Relaxed structures: P2/c NiWO4(120) on C2/c Nb2O5(100)

1 cell of NiWO4(120) on 2 of Nb2O5(100), with [001] along [010]; the film is strained by +3.5% and −0.5% in the plane and −1.2% along its normal. The learned potential PET-MAD placed the film on the substrate, for up to three pairs of terminations. DFT then relaxed up to 6 Å on each side of the interface, with the rest of the substrate held and the rest of the film rigid, and the same atoms of each slab alone.

The interface (24 Nb, 16 Ni, 124 O and 16 W atoms), relaxed in r2SCAN+rVV10:
180
Lattice="4.868 0 0 0 11.0894 0 0 0 51.84" pbc="T T F"
O 4.728 2.349 6.764
O 0.142 5.122 6.768
O 4.728 7.894 6.764
O 0.142 10.666 6.768
O 2.331 2.125 7.55
O 2.537 4.896 7.547
O 2.331 7.67 7.55
O 2.537 10.441 7.547
Nb 3.782 0.767 7.566
Nb 1.077 3.539 7.565
Nb 3.782 6.312 7.566
Nb 1.077 9.084 7.565
O 4.353 0.87 9.356
O 0.513 3.641 9.357
O 4.353 6.415 9.356
O 0.513 9.186 9.357
O 2.152 0.005 10.693
O 2.714 2.777 10.693
O 2.152 5.55 10.693
O 2.714 8.322 10.693
Nb 3.685 1.32 11.094
Nb 1.184 4.093 11.094
Nb 3.685 6.865 11.094
Nb 1.184 9.637 11.094
O 0.352 2.2 11.9
O 4.516 4.972 11.9
O 0.352 7.744 11.9
O 4.516 10.517 11.9
O 2.786 1.142 12.992
O 2.082 3.915 12.992
O 2.786 6.687 12.992
O 2.082 9.459 12.992
Nb 1.259 2.033 13.807
Nb 3.609 4.805 13.807
Nb 1.259 7.578 13.807
Nb 3.609 10.35 13.807
O 0.276 0.571 14.189
O 4.592 3.344 14.189
O 0.276 6.116 14.189
O 4.592 8.888 14.189
O 1.948 2.5 15.529
O 2.92 5.272 15.529
O 1.948 8.045 15.529
O 2.92 10.817 15.529
O 4.592 1.657 16.868
O 0.276 4.429 16.868
O 4.592 7.201 16.868
O 0.276 9.974 16.868
Nb 3.609 0.195 17.25
Nb 1.259 2.967 17.25
Nb 3.609 5.739 17.25
Nb 1.259 8.512 17.25
O 2.082 1.086 18.066
O 2.786 3.858 18.066
O 2.082 6.63 18.066
O 2.786 9.403 18.066
O 0.345 2.803 19.142
O 4.503 0.031 19.16
O 4.522 5.573 19.164
O 0.351 8.345 19.176
Nb 1.181 0.914 19.93
Nb 3.674 3.706 19.947
Nb 1.165 6.482 20.013
Nb 3.697 9.239 20.008
O 2.131 10.541 20.345
O 2.712 2.239 20.354
O 2.172 5.009 20.373
O 2.703 7.78 20.388
O 0.519 1.397 21.67
O 4.438 4.095 21.681
O 0.498 6.889 21.733
O 4.3 9.717 21.727
O 2.841 0.571 23.202
O 2.691 5.857 23.192
Nb 1.212 1.483 23.395
Nb 3.865 4.175 23.45
O 2.154 8.777 23.382
O 2.299 3.181 23.537
Nb 1.296 6.977 23.523
Nb 3.704 9.894 23.57
O 4.786 2.722 24.185
O 4.661 8.411 24.217
O 0.453 11.018 24.239
O 0.166 5.539 24.362
Ni 1.209 9.354 25.258
O 1.743 7.159 25.486
O 2.943 10.306 25.537
W 0.762 5.889 26.509
O 0.6 4.113 26.57
O 4.38 1.352 26.764
O 4.098 6.667 26.799
O 0.239 9.733 26.953
W 3.552 10.965 27.187
Ni 1.009 2.414 27.543
O 1.965 0.479 27.885
O 2.676 3.327 27.971
O 1.686 6.193 28.026
O 2.577 9.057 27.972
Ni 3.356 7.218 28.5
W 1.032 9.635 28.797
O 4.34 10.829 29.006
O 4.155 5.417 29.197
O 0.23 8.093 29.191
O 0.117 2.712 29.293
W 3.412 3.793 29.501
Ni 0.972 6.23 29.944
O 2.53 2.007 30.333
O 2.623 7.359 30.326
O 1.858 4.425 30.404
O 1.761 10.199 30.371
Ni 3.415 0.195 30.794
W 0.989 2.653 31.216
O 4.279 3.72 31.429
O 0.185 1.092 31.543
O 4.213 9.356 31.558
O 0.116 6.727 31.674
W 3.413 7.809 31.887
Ni 1.01 10.213 32.312
O 2.639 0.328 32.664
O 2.54 6.051 32.691
O 1.765 3.042 32.806
O 1.862 8.411 32.78
Ni 3.392 4.248 33.16
W 0.987 6.652 33.584
O 4.284 7.732 33.796
O 4.218 2.278 33.925
O 0.191 5.104 33.911
O 0.121 10.739 34.042
W 3.418 0.732 34.254
Ni 1.015 3.135 34.679
O 2.644 4.339 35.032
O 1.867 1.333 35.148
O 2.546 10.063 35.059
O 1.77 7.054 35.174
Ni 3.398 8.259 35.528
W 0.992 10.664 35.952
O 4.29 0.655 36.164
O 4.224 6.29 36.293
O 0.196 9.116 36.278
O 0.127 3.661 36.41
W 3.424 4.744 36.622
Ni 1.021 7.147 37.047
O 2.551 2.985 37.427
O 2.65 8.351 37.4
O 1.873 5.345 37.516
O 1.776 11.065 37.541
Ni 3.403 1.182 37.895
W 0.998 3.586 38.32
O 4.295 4.667 38.532
O 0.202 2.038 38.646
O 4.229 10.302 38.661
O 0.132 7.673 38.777
W 3.43 8.755 38.99
Ni 1.003 0.073 39.509
O 2.545 7.01 39.815
O 2.654 1.216 39.922
O 1.759 4.025 39.888
O 1.909 9.396 39.897
Ni 3.417 5.231 40.21
W 0.996 7.631 40.732
O 4.305 8.711 40.935
O 0.259 6.014 41.027
O 4.195 3.26 41.075
O 0.09 0.587 41.321
W 3.436 1.706 41.464
Ni 1.044 4.186 41.789
O 2.749 5.245 42.151
O 1.711 8.082 42.268
O 2.443 10.977 42.418
O 1.968 2.436 42.455
Ni 3.428 9.017 42.763
W 0.886 0.46 43.27
O 4.27 1.731 43.375
O 0.36 4.877 43.52
W 3.613 5.553 43.691
O 0.036 10.077 43.672
O 3.684 7.3 43.97
Ni 2.773 2.585 44.358
O 1.606 1.084 44.783
O 2.879 4.455 44.907

The strained slab of P2/c NiWO4(120) alone (16 Ni, 64 O and 16 W atoms), relaxed in r2SCAN+rVV10:
96
Lattice="4.868 0 0 0 11.0894 0 0 0 33.6" pbc="T T F"
O 1.468 6.99 7.058
O 2.704 10.4 7.253
Ni 1.656 8.822 7.651
O 0.58 4.176 8.04
W 0.71 5.932 8.3
O 4.306 1.401 8.363
O 3.988 6.678 8.467
O 0.135 9.761 8.62
W 3.467 11.002 8.752
Ni 0.93 2.45 9.161
O 2.423 9.014 9.519
O 1.91 0.476 9.624
O 2.579 3.371 9.66
O 1.647 6.209 9.809
Ni 3.313 7.256 10.2
W 0.922 9.754 10.511
O 4.257 10.851 10.69
O 4.111 5.441 10.881
O 0.168 8.174 10.883
O 0.059 2.751 10.963
W 3.353 3.812 11.176
Ni 0.917 6.277 11.663
O 2.486 2.059 12.034
O 2.579 7.416 12.025
O 1.808 4.461 12.106
O 1.74 10.227 12.056
Ni 3.369 0.254 12.488
W 0.94 2.716 12.915
O 4.236 3.772 13.126
O 0.142 1.144 13.24
O 4.17 9.407 13.255
O 0.073 6.779 13.371
W 3.37 7.861 13.584
Ni 0.967 10.264 14.009
O 2.596 0.379 14.361
O 2.497 6.103 14.389
O 1.722 3.093 14.503
O 1.819 8.463 14.477
Ni 3.35 4.299 14.857
W 0.944 6.704 15.282
O 4.241 7.784 15.493
O 4.175 2.33 15.623
O 0.148 5.156 15.608
O 0.078 10.791 15.739
W 3.376 0.783 15.951
Ni 0.972 3.187 16.376
O 2.602 4.391 16.729
O 1.825 1.385 16.845
O 2.503 10.114 16.756
O 1.728 7.105 16.871
Ni 3.355 8.311 17.225
W 0.95 10.716 17.649
O 4.247 0.706 17.861
O 4.181 6.341 17.991
O 0.153 9.168 17.976
O 0.084 3.713 18.107
W 3.381 4.795 18.319
Ni 0.978 7.199 18.744
O 2.508 3.037 19.124
O 2.607 8.403 19.097
O 1.733 0.027 19.239
O 1.83 5.397 19.213
Ni 3.361 1.233 19.592
W 0.955 3.638 20.017
O 4.252 4.718 20.229
O 0.159 2.09 20.343
O 4.186 10.353 20.358
O 0.089 7.725 20.474
W 3.387 8.807 20.687
Ni 0.96 0.125 21.206
O 2.502 7.062 21.512
O 2.611 1.268 21.619
O 1.716 4.077 21.585
O 1.867 9.447 21.594
Ni 3.374 5.283 21.907
W 0.953 7.683 22.429
O 4.262 8.762 22.633
O 0.216 6.066 22.724
O 4.152 3.312 22.772
O 0.048 0.638 23.018
W 3.393 1.758 23.162
Ni 1.001 4.238 23.486
O 2.706 5.296 23.848
O 1.668 8.134 23.965
O 2.401 11.029 24.115
O 1.925 2.487 24.152
Ni 3.385 9.069 24.46
W 0.844 0.511 24.967
O 4.227 1.782 25.072
O 0.317 4.928 25.217
W 3.571 5.604 25.388
O 4.861 10.129 25.369
O 3.641 7.352 25.667
Ni 2.73 2.636 26.055
O 1.563 1.136 26.48
O 2.836 4.506 26.604
